Relaxed surfaces of Ge6Nb5Sb5HfTe (P4mm)

Miller indices refer to the conventional cell with roughly a = 3.8 Å, c = 24.9 Å. A slab's termination, or an adsorbate's site, needn't be the most stable one. Unless it was free, the lattice is the bulk crystal's, which may come from another functional.

A (001) slab (6 Ge, 1 Hf, 5 Nb, 5 Sb and 1 Te atoms), relaxed in r2SCAN with the first 10 atoms held:
18
Lattice="3.7542 0 0 0 3.7542 0 0 0 37.8921" pbc="T T F"
Nb 0 0 12.654
Sb 1.877 1.877 13.809
Sb 0 0 15.67
Nb 1.877 1.877 16.833
Ge 1.877 0 18.851
Ge 0 1.877 18.851
Nb 0 0 20.87
Sb 1.877 1.877 22.035
Sb 0 0 23.891
Nb 1.877 1.877 25.049
Sb 0 0 7.426
Nb 1.877 1.877 8.631
Ge 1.877 0 10.627
Ge 0 1.877 10.627
Ge 1.877 0 27.077
Ge 0 1.877 27.077
Hf 0 0 29.178
Te 1.877 1.877 30.538

A (113) slab (30 Ge, 5 Hf, 25 Nb, 25 Sb and 5 Te atoms), relaxed in r2SCAN with the first 24 atoms held:
90
Lattice="5.3092 0 0 2.6546 26.1542 0 0 0 26.4378" pbc="T T F"
Nb 2.655 4.29 11.328
Nb 5.309 12.924 11.301
Nb 2.655 21.803 11.352
Nb 5.309 8.136 12.557
Hf 2.655 16.865 12.561
Nb 5.309 25.655 12.584
Sb 5.309 0.601 12.935
Sb 2.655 9.245 12.912
Te 5.309 18.014 12.928
Ge 1.327 5.808 13.207
Ge 3.982 5.808 13.207
Ge 3.982 14.451 13.183
Ge 6.637 14.451 13.183
Ge 3.982 23.334 13.235
Ge 6.637 23.334 13.235
Sb 2.655 2.374 13.502
Sb 5.309 11.013 13.477
Sb 2.655 19.938 13.543
Nb 2.655 12.116 13.829
Nb 5.309 3.482 13.856
Nb 5.309 20.994 13.881
Nb 2.655 7.328 15.086
Hf 5.309 16.057 15.089
Nb 2.655 24.847 15.112
Te 5.309 19.478 7.423
Sb 5.309 2.045 7.746
Sb 2.655 10.656 7.705
Hf 2.655 18.386 7.723
Nb 2.655 1.003 7.795
Nb 5.309 9.638 7.769
Ge 3.982 15.969 8.035
Ge 6.636 15.969 8.035
Ge 1.338 7.381 8.103
Ge 3.972 7.381 8.103
Ge 3.98 24.905 8.135
Ge 6.638 24.905 8.135
Sb 2.655 4.039 8.396
Sb 5.309 12.656 8.365
Sb 2.655 21.655 8.352
Nb 5.309 5.028 8.886
Nb 2.655 13.661 8.868
Nb 5.309 22.55 8.915
Hf 5.309 17.718 9.998
Nb 5.309 0.29 10.118
Nb 2.655 8.927 10.096
Sb 5.309 10.075 10.431
Te 2.655 18.899 10.412
Sb 2.655 1.434 10.46
Ge 1.318 6.613 10.647
Ge 3.991 6.613 10.647
Ge 3.981 15.271 10.6
Ge 6.637 15.271 10.6
Ge 3.99 24.142 10.682
Ge 6.629 24.142 10.682
Sb 2.655 11.781 10.942
Sb 5.309 3.139 10.968
Sb 5.309 20.713 10.989
Sb 5.309 8.467 15.445
Sb 5.309 25.995 15.469
Te 2.655 17.225 15.575
Ge 1.319 5.003 15.763
Ge 3.99 5.003 15.763
Ge 3.971 13.615 15.76
Ge 6.647 13.615 15.76
Ge 3.996 22.525 15.794
Ge 6.622 22.525 15.794
Sb 2.655 10.166 15.948
Sb 5.309 1.55 15.976
Sb 5.309 19.086 16.028
Nb 2.655 2.694 16.317
Nb 5.309 11.296 16.292
Nb 2.655 20.213 16.361
Nb 5.309 6.581 17.524
Hf 2.655 15.207 17.604
Nb 5.309 24.121 17.553
Sb 2.655 7.567 18.01
Sb 2.655 25.134 18.05
Ge 1.336 4.238 18.308
Ge 3.973 4.238 18.308
Ge 1.317 12.782 18.295
Ge 3.993 12.782 18.295
Te 5.309 16.363 18.282
Ge 3.95 21.806 18.375
Ge 6.669 21.806 18.375
Nb 5.309 1.986 18.641
Nb 2.655 10.537 18.624
Sb 2.655 0.964 18.691
Sb 5.309 9.536 18.68
Nb 5.309 19.485 18.654
Sb 2.655 19.109 19.197

A (103) slab (18 Ge, 3 Hf, 15 Nb, 15 Sb and 3 Te atoms), relaxed in r2SCAN with the first 18 atoms held:
54
Lattice="3.7542 0 0 0 27.3398 0 0 0 24.4061" pbc="T T F"
Sb 1.877 8.071 10.921
Te 1.877 17.233 10.943
Sb 1.877 26.368 10.953
Ge 1.877 4.397 11.32
Ge 1.877 13.438 11.287
Ge 1.877 22.709 11.358
Nb 1.877 1.785 12.199
Nb 0 6.237 12.152
Nb 1.877 10.817 12.162
Hf 0 15.361 12.156
Nb 1.877 20.084 12.232
Nb 0 24.543 12.188
Ge 0 3.623 13.03
Ge 0 12.665 12.998
Ge 0 21.936 13.069
Sb 0 8.989 13.396
Sb 0 27.291 13.43
Sb 0 18.3 13.485
Te 1.877 18.908 7.37
Sb 1.877 9.691 7.524
Sb 1.877 0.614 7.573
Ge 1.877 14.89 7.762
Ge 1.877 5.849 7.876
Ge 1.877 24.112 7.917
Hf 0 17.063 8.695
Nb 0 7.784 8.797
Nb 0 26.058 8.829
Nb 1.877 3.296 8.904
Nb 1.877 12.408 8.868
Nb 1.877 21.56 8.918
Ge 0 5.167 9.544
Ge 0 14.305 9.463
Ge 0 23.44 9.58
Sb 0 10.533 9.919
Sb 0 1.461 9.972
Sb 0 19.822 10.044
Sb 1.877 6.559 14.381
Te 1.877 15.731 14.432
Sb 1.877 24.847 14.421
Ge 1.877 2.859 14.802
Ge 1.877 11.873 14.806
Ge 1.877 21.133 14.857
Nb 0 4.72 15.446
Nb 1.877 9.281 15.526
Hf 0 13.843 15.513
Nb 0 23.001 15.487
Nb 1.877 0.25 15.555
Nb 1.877 18.474 15.602
Ge 0 2.177 16.473
Ge 0 11.193 16.488
Ge 0 20.406 16.52
Sb 0 7.381 16.788
Sb 0 25.685 16.813
Sb 0 16.661 16.981

A (110) slab (24 Ge, 4 Hf, 20 Nb, 20 Sb and 4 Te atoms), relaxed in r2SCAN:
72
Lattice="5.3092 0 0 0 24.9122 0 0 0 25.6184" pbc="T T F"
Ge 3.944 16.291 7.724
Ge 4.001 8.231 7.802
Ge 3.959 24.846 7.811
Te 0.03 19.646 8.465
Sb 2.599 21.982 8.567
Sb 0.035 3.057 8.717
Sb 2.624 5.163 8.701
Sb 0.059 11.296 8.705
Sb 2.637 13.412 8.691
Hf 2.688 18.547 8.884
Nb 2.706 2.011 9.005
Nb 5.265 6.203 9.008
Nb 2.73 10.25 9
Nb 5.284 14.438 9.012
Nb 5.234 22.856 9.018
Ge 1.341 8.229 9.97
Ge 1.337 16.452 10.008
Ge 1.313 24.899 9.957
Ge 3.99 16.456 10.249
Ge 3.995 8.228 10.308
Ge 3.962 24.906 10.316
Hf 5.307 18.624 11.445
Te 2.651 19.815 11.42
Nb 0.003 2.022 11.512
Sb 2.654 3.203 11.492
Sb 0.002 5.009 11.497
Nb 2.653 6.184 11.504
Nb 0.02 10.274 11.508
Sb 2.669 11.45 11.488
Sb 0.002 13.248 11.503
Nb 2.646 14.442 11.505
Sb 5.294 21.731 11.5
Nb 2.63 22.837 11.485
Ge 1.34 8.229 12.702
Ge 1.316 16.484 12.717
Ge 1.322 24.895 12.696
Ge 3.995 8.229 12.916
Ge 3.971 16.484 12.901
Ge 3.977 24.895 12.922
Nb 2.657 2.022 14.106
Sb 0 3.203 14.127
Sb 2.657 5.009 14.121
Nb 5.307 6.184 14.115
Nb 2.675 10.274 14.111
Sb 0.015 11.45 14.131
Sb 2.657 13.248 14.115
Nb 5.3 14.442 14.114
Sb 2.639 21.731 14.118
Nb 5.285 22.837 14.133
Hf 2.653 18.624 14.173
Te 5.306 19.815 14.198
Ge 1.34 8.228 15.311
Ge 1.307 24.906 15.302
Ge 1.336 16.456 15.37
Ge 3.995 8.229 15.648
Ge 3.992 16.452 15.61
Ge 3.968 24.899 15.661
Nb 0.052 2.011 16.613
Nb 2.611 6.203 16.611
Nb 0.075 10.25 16.619
Nb 2.629 14.438 16.606
Nb 2.58 22.856 16.6
Hf 0.034 18.547 16.735
Sb 2.69 3.057 16.902
Sb 5.279 5.163 16.917
Sb 2.713 11.296 16.913
Sb 5.291 13.412 16.927
Sb 5.253 21.982 17.051
Te 2.685 19.646 17.154
Ge 1.347 8.231 17.817
Ge 1.304 24.846 17.807
Ge 1.289 16.291 17.895

A (112) slab (24 Ge, 4 Hf, 20 Nb, 20 Sb and 4 Te atoms), relaxed in r2SCAN with the first 28 atoms held:
72
Lattice="5.3092 0 0 0 25.4717 0 0 0 25.3852" pbc="T T F"
Nb 2.655 4.959 10.974
Hf 2.655 17.594 10.952
Ge 1.327 24.098 10.981
Ge 3.982 24.098 10.981
Te 0 18.773 11.204
Sb 2.655 20.749 11.625
Nb 0 8.907 11.815
Ge 1.327 15.254 11.811
Ge 3.982 15.254 11.811
Nb 0 21.834 11.856
Sb 2.655 10.046 12.058
Sb 0 11.861 12.445
Nb 2.655 0.318 12.699
Ge 1.327 6.656 12.693
Ge 3.982 6.656 12.693
Nb 2.655 12.994 12.686
Sb 0 1.447 12.94
Sb 2.655 3.267 13.328
Hf 0 17.041 13.549
Nb 0 4.405 13.57
Ge 1.327 23.544 13.578
Ge 3.982 23.544 13.578
Te 2.655 18.22 13.8
Sb 0 20.195 14.221
Nb 2.655 8.354 14.412
Ge 1.327 14.7 14.407
Ge 3.982 14.7 14.407
Nb 2.655 21.28 14.452
Sb 0.006 2.377 7.641
Ge 1.32 7.668 7.729
Nb 2.663 1.348 7.799
Sb 2.705 4.5 8.051
Te 2.652 19.091 8.198
Ge 1.337 24.607 8.367
Ge 3.981 24.607 8.363
Nb 0.059 5.436 8.546
Hf 5.306 18.046 8.576
Sb 0 21.408 8.886
Ge 1.313 15.687 9.17
Ge 3.982 15.689 9.176
Sb 5.271 10.501 9.309
Nb 2.61 9.403 9.355
Nb 2.656 22.346 9.372
Sb 2.64 12.439 9.762
Ge 3.987 7.22 9.948
Nb 0.003 0.859 10.174
Ge 1.322 7.181 10.175
Nb 5.3 13.505 10.184
Sb 2.657 2.029 10.406
Sb 0.001 3.78 10.759
Sb 0 9.525 14.632
Sb 2.653 11.277 14.976
Ge 3.987 6.13 15.21
Nb 5.306 12.439 15.214
Nb 0.009 25.279 15.214
Ge 1.323 6.09 15.431
Sb 2.67 0.897 15.607
Nb 2.7 3.913 16.03
Sb 0.039 2.812 16.078
Hf 2.653 16.464 16.095
Ge 1.363 23.08 16.234
Ge 3.96 23.079 16.234
Te 5.308 17.677 16.671
Nb 5.251 7.865 16.841
Nb 0.006 20.813 16.795
Ge 1.323 14.121 17.043
Ge 3.979 14.123 17.039
Sb 2.603 8.787 17.327
Sb 2.66 20.523 17.386
Nb 2.647 11.914 17.59
Ge 3.992 5.634 17.656
Sb 5.304 10.957 17.775

A (112) slab (24 Ge, 4 Hf, 20 Nb, 20 Sb and 4 Te atoms), relaxed in r2SCAN with the first 29 atoms held:
72
Lattice="5.3092 0 0 0 25.4717 0 0 0 25.4067" pbc="T T F"
Sb 2.655 20.749 10.769
Nb 0 8.907 10.959
Ge 1.327 15.254 10.955
Ge 3.982 15.254 10.955
Nb 0 21.834 11
Sb 2.655 10.046 11.202
Sb 0 11.861 11.589
Nb 2.655 0.318 11.843
Ge 1.327 6.656 11.837
Ge 3.982 6.656 11.837
Nb 2.655 12.994 11.83
Sb 0 1.447 12.084
Sb 2.655 3.267 12.472
Nb 0 4.405 12.714
Hf 0 17.041 12.693
Ge 1.327 23.544 12.722
Ge 3.982 23.544 12.722
Te 2.655 18.22 12.944
Sb 0 20.195 13.365
Nb 2.655 8.354 13.556
Ge 1.327 14.7 13.551
Ge 3.982 14.7 13.551
Nb 2.655 21.28 13.596
Sb 0 9.493 13.798
Sb 2.655 11.308 14.185
Ge 1.327 6.102 14.433
Ge 3.982 6.102 14.433
Nb 0 12.44 14.426
Nb 0 25.236 14.439
Te 2.655 18.965 7.294
Ge 1.332 24.616 7.641
Ge 3.977 24.616 7.641
Hf 0 17.931 7.717
Sb 0 21.722 7.966
Ge 1.323 15.625 8.312
Ge 3.986 15.625 8.312
Sb 0 10.362 8.415
Nb 2.655 9.353 8.597
Nb 2.655 22.433 8.559
Sb 2.655 12.435 8.931
Ge 1.33 7.155 9.199
Ge 3.979 7.155 9.199
Nb 0 0.815 9.337
Nb 0 13.461 9.34
Sb 2.655 1.911 9.38
Sb 0 3.895 9.793
Hf 2.655 17.608 10.057
Nb 2.655 4.928 10.206
Ge 1.321 24.094 10.191
Ge 3.988 24.094 10.191
Te 0 18.847 10.295
Sb 2.655 0.961 14.646
Sb 0 2.692 15.001
Nb 2.655 3.869 15.239
Hf 2.655 16.561 15.262
Ge 1.337 22.972 15.458
Ge 3.972 22.972 15.458
Te 0 17.632 15.86
Nb 0 20.719 15.945
Nb 0 7.849 16.064
Ge 1.322 14.159 16.202
Ge 3.987 14.159 16.202
Sb 2.655 19.695 16.174
Sb 2.655 8.872 16.444
Nb 2.655 11.962 16.785
Nb 2.655 24.838 16.819
Sb 0 11.016 16.995
Ge 1.332 5.598 17.057
Ge 3.977 5.598 17.057
Sb 0 0.279 17.339
Nb 0 3.379 17.603
Sb 2.655 2.403 17.79

A (111) slab (24 Ge, 4 Hf, 20 Nb, 20 Sb and 4 Te atoms), relaxed in r2SCAN with the first 26 atoms held:
72
Lattice="5.3092 0 0 2.6546 25.0532 0 0 0 25.1202" pbc="T T F"
Nb 5.309 22.479 10.599
Nb 5.309 1.448 11.028
Sb 2.655 2.597 11.15
Ge 3.982 15.93 11.236
Ge 6.637 15.93 11.236
Sb 5.309 4.447 11.347
Nb 2.655 5.604 11.47
Nb 5.309 9.618 11.898
Sb 2.655 10.777 12.022
Ge 3.982 24.359 12.134
Ge 6.637 24.359 12.134
Sb 5.309 12.622 12.218
Nb 2.655 13.773 12.341
Hf 5.309 17.888 12.779
Te 2.655 19.087 12.907
Ge 1.327 7.47 13.004
Ge 3.982 7.47 13.004
Sb 5.309 21.095 13.121
Nb 2.655 22.198 13.239
Nb 2.655 1.167 13.667
Sb 5.309 2.315 13.79
Ge 3.982 15.649 13.876
Ge 6.637 15.649 13.876
Sb 2.655 4.166 13.987
Nb 5.309 5.323 14.11
Nb 2.655 9.337 14.538
Te 2.655 19.459 7.214
Hf 5.309 18.465 7.739
Sb 5.309 21.754 7.685
Ge 1.323 8.001 7.837
Ge 3.986 8.001 7.837
Nb 2.655 22.611 8.224
Sb 5.309 2.794 8.382
Nb 2.655 1.743 8.6
Sb 2.655 4.857 8.621
Ge 3.996 16.132 8.559
Ge 6.622 16.132 8.559
Nb 5.309 5.895 8.946
Nb 2.655 9.844 9.35
Sb 5.309 10.953 9.287
Ge 3.977 24.63 9.344
Ge 6.641 24.63 9.344
Sb 2.655 12.957 9.484
Nb 5.309 14.049 9.795
Hf 2.655 18.202 10.098
Te 5.309 19.453 10.287
Ge 1.328 7.742 10.413
Ge 3.981 7.742 10.413
Sb 2.655 21.309 10.518
Sb 5.309 10.547 14.628
Ge 3.977 24.091 14.716
Ge 6.641 24.091 14.716
Sb 2.655 12.3 14.787
Nb 5.309 13.489 14.912
Hf 2.655 17.61 15.38
Nb 5.309 21.974 15.741
Ge 1.323 7.187 15.775
Ge 3.987 7.187 15.775
Te 5.309 18.775 15.801
Sb 2.655 21.102 16.053
Nb 5.309 0.876 16.193
Sb 2.655 1.921 16.515
Nb 2.655 5.027 16.531
Ge 3.988 15.348 16.552
Ge 6.63 15.348 16.552
Sb 5.309 3.967 16.768
Nb 5.309 9.163 16.936
Nb 2.655 13.206 17.317
Ge 3.987 23.799 17.294
Ge 6.631 23.799 17.294
Sb 2.655 10.109 17.373
Sb 5.309 12.307 17.62

A (112) slab (24 Ge, 4 Hf, 20 Nb, 20 Sb and 4 Te atoms), relaxed in r2SCAN with the first 26 atoms held:
72
Lattice="5.3092 0 0 0 25.4717 0 0 0 24.9642" pbc="T T F"
Sb 2.655 10.046 10.53
Sb 0 11.861 10.916
Nb 2.655 0.318 11.171
Ge 1.327 6.656 11.164
Ge 3.982 6.656 11.164
Nb 2.655 12.994 11.158
Sb 0 1.447 11.411
Sb 2.655 3.267 11.799
Nb 0 4.405 12.042
Hf 0 17.041 12.02
Ge 1.327 23.544 12.049
Ge 3.982 23.544 12.049
Te 2.655 18.22 12.272
Sb 0 20.195 12.693
Nb 2.655 8.354 12.883
Ge 1.327 14.7 12.879
Ge 3.982 14.7 12.879
Nb 2.655 21.28 12.924
Sb 0 9.493 13.126
Sb 2.655 11.308 13.513
Ge 1.327 6.102 13.76
Ge 3.982 6.102 13.76
Nb 0 12.44 13.754
Nb 0 25.236 13.767
Sb 2.655 0.894 14.008
Sb 0 2.714 14.395
Sb 0 22.02 7.311
Sb 0 10.322 7.783
Ge 1.313 15.678 7.768
Ge 3.996 15.678 7.768
Nb 2.655 9.349 7.955
Nb 2.655 22.416 7.99
Sb 2.655 12.569 8.207
Ge 1.327 7.142 8.529
Ge 3.983 7.142 8.529
Nb 0 0.854 8.743
Sb 2.655 1.949 8.678
Nb 0 13.491 8.663
Sb 0 3.865 9.141
Hf 2.655 17.525 9.439
Te 0 18.753 9.425
Ge 1.324 24.135 9.426
Ge 3.985 24.135 9.426
Nb 2.655 4.909 9.539
Sb 2.655 20.638 9.972
Ge 1.315 15.223 10.309
Ge 3.994 15.223 10.309
Nb 0 8.89 10.354
Nb 0 21.817 10.354
Nb 2.655 3.859 14.575
Ge 1.34 23.02 14.587
Ge 3.969 23.02 14.587
Hf 2.655 16.491 14.693
Te 0 17.753 15.006
Nb 0 7.839 15.388
Nb 0 20.84 15.418
Ge 1.314 14.054 15.558
Ge 3.995 14.054 15.558
Sb 2.655 19.898 15.577
Sb 2.655 8.855 15.79
Nb 2.655 11.876 16.138
Sb 0 10.833 16.264
Nb 2.655 24.704 16.257
Ge 1.328 5.599 16.397
Ge 3.981 5.599 16.397
Sb 0 0.228 16.67
Nb 0 3.394 16.978
Hf 0 15.863 17.025
Ge 1.32 22.494 17.128
Ge 3.989 22.494 17.128
Sb 2.655 2.413 17.153
Te 2.655 16.663 17.804
